Relaxed structures: V(110) on HfN(110) (rock salt structure)

The metal film is strained to fit the substrate, and the learned potential PET-MAD placed it. DFT then relaxed the substrate's upper half and the film's two nearest planes, with the rest of the film rigid.

The interface (24 Hf, 24 N and 36 V atoms), relaxed in r2SCAN+rVV10:
84
Lattice="6.3852 4.515 0 -6.3852 4.515 0 0 0 27.4275" pbc="T T F"
Hf -0.002 0.004 5.5
Hf -3.194 4.519 5.5
Hf -0.001 4.519 5.5
Hf 3.191 4.519 5.5
N -3.194 2.262 5.567
N -0.002 2.262 5.567
N 3.191 2.262 5.567
N -0.002 6.777 5.567
Hf -1.598 2.262 6.962
Hf 1.595 2.262 6.962
N -4.79 4.52 7.036
N -1.598 4.52 7.036
N 1.595 4.52 7.036
N 4.788 4.52 7.036
Hf -1.598 6.777 6.962
Hf 1.594 6.777 6.962
Hf 0 0 8.647
N -3.193 2.257 8.647
N 0 2.257 8.647
N 3.193 2.257 8.647
Hf -3.193 4.515 8.647
Hf 0 4.515 8.647
Hf 3.193 4.515 8.647
N 0 6.772 8.647
Hf 1.593 2.279 10.246
N -4.79 4.514 10.243
Hf -1.597 6.771 10.25
Hf 1.598 6.75 10.246
Hf -1.597 2.257 10.262
N -1.604 4.514 10.261
N 1.595 4.514 10.298
N 4.795 4.514 10.26
N 3.194 2.269 11.835
N -0.004 6.762 11.836
N -3.18 2.255 11.863
N -0.015 2.261 11.863
Hf -6.368 4.517 11.876
Hf -3.214 4.514 11.877
Hf -0.048 4.501 11.913
Hf 3.236 4.529 11.909
N -4.792 4.516 13.332
N 1.597 4.516 13.315
Hf 1.605 2.314 13.429
N -1.723 4.505 13.438
N 4.91 4.526 13.435
Hf 1.585 6.717 13.429
Hf -1.599 6.773 13.448
Hf -1.598 2.258 13.544
V -6.167 4.455 14.829
V -3.422 4.578 14.831
V -0.937 4.468 15.258
V 1.59 4.516 15.333
V 4.119 4.564 15.252
V -0.149 6.691 15.824
V -3.052 6.859 15.824
V 0.451 2.186 15.856
V 2.731 6.845 15.858
V -4.795 4.517 17.32
V -0.692 1.365 17.585
V -2.511 3.16 17.585
V 0.137 4.106 17.61
V 3.047 4.928 17.609
V -1.962 5.578 17.618
V -1.241 7.974 17.617
V 2.138 2.503 17.767
V 1.045 6.532 17.768
V 0.884 2.011 19.673
V 3.721 3.014 19.673
V -1.245 3.516 19.673
V 1.593 4.519 19.673
V -3.373 5.021 19.673
V 4.431 5.523 19.673
V -0.535 6.024 19.673
V 2.303 7.028 19.673
V 0.174 8.533 19.673
V -0.535 1.509 21.778
V 2.303 2.512 21.778
V -2.664 3.014 21.778
V 0.174 4.017 21.778
V -4.792 4.519 21.778
V 3.012 5.021 21.778
V -1.954 5.523 21.778
V 0.884 6.526 21.778
V -1.245 8.031 21.778

The substrate's slab alone (24 Hf and 24 N atoms), relaxed in r2SCAN+rVV10:
48
Lattice="6.3852 4.515 0 -6.3852 4.515 0 0 0 27.4275" pbc="T T F"
Hf -0.002 0.004 5.5
Hf -3.194 4.519 5.5
Hf -0.001 4.519 5.5
Hf 3.191 4.519 5.5
N -3.194 2.262 5.567
N -0.002 2.262 5.567
N 3.191 2.262 5.567
N -0.002 6.777 5.567
Hf -1.598 2.262 6.962
Hf 1.595 2.262 6.962
N -4.79 4.52 7.036
N -1.598 4.52 7.036
N 1.595 4.52 7.036
N 4.788 4.52 7.036
Hf -1.598 6.777 6.962
Hf 1.594 6.777 6.962
Hf 0 0 8.647
N -3.193 2.257 8.647
N 0 2.257 8.647
N 3.193 2.257 8.647
Hf -3.193 4.515 8.647
Hf 0 4.515 8.647
Hf 3.193 4.515 8.647
N 0 6.772 8.647
Hf -1.596 2.258 10.287
Hf 1.597 2.258 10.287
N -4.789 4.516 10.253
N -1.596 4.516 10.253
N 1.597 4.516 10.253
N 4.789 4.516 10.253
Hf -1.596 6.773 10.287
Hf 1.597 6.773 10.287
N 0 2.256 11.885
Hf -3.192 4.513 11.95
Hf 0.001 4.513 11.95
Hf 3.193 4.513 11.95
N -3.192 6.771 11.885
N 0 6.771 11.885
N 3.193 6.771 11.885
Hf 0.001 9.028 11.95
N -4.788 4.515 13.348
N -1.596 4.515 13.348
N 1.597 4.515 13.348
N 4.79 4.515 13.348
Hf -1.596 2.255 13.411
Hf 1.597 2.255 13.411
Hf -1.596 6.77 13.411
Hf 1.597 6.77 13.411

The strained film alone (36 V atoms), relaxed in r2SCAN+rVV10:
36
Lattice="6.3852 4.515 0 -6.3852 4.515 0 0 0 27.4275" pbc="T T F"
V 0.936 2.191 15.812
V 3.774 3.195 15.812
V -1.192 3.696 15.812
V 1.645 4.7 15.812
V -3.321 5.201 15.812
V 4.483 5.703 15.812
V -0.483 6.205 15.812
V 2.355 7.208 15.812
V 0.227 8.713 15.812
V -0.483 1.689 17.755
V 2.355 2.693 17.755
V -2.612 3.194 17.755
V 5.192 3.696 17.755
V 0.226 4.198 17.755
V -4.74 4.699 17.755
V 3.064 5.201 17.755
V -1.902 5.703 17.755
V 0.936 6.706 17.755
V 0.935 2.191 19.822
V 3.773 3.194 19.822
V -1.193 3.696 19.822
V 1.645 4.699 19.822
V -3.322 5.201 19.822
V 4.483 5.703 19.822
V -0.484 6.204 19.822
V 2.354 7.208 19.822
V 0.226 8.713 19.822
V -0.484 1.689 21.926
V 2.354 2.693 21.926
V -2.612 3.194 21.926
V 5.192 3.696 21.926
V 0.226 4.198 21.926
V -4.741 4.699 21.926
V 3.063 5.201 21.926
V -1.903 5.703 21.926
V 0.935 6.706 21.926
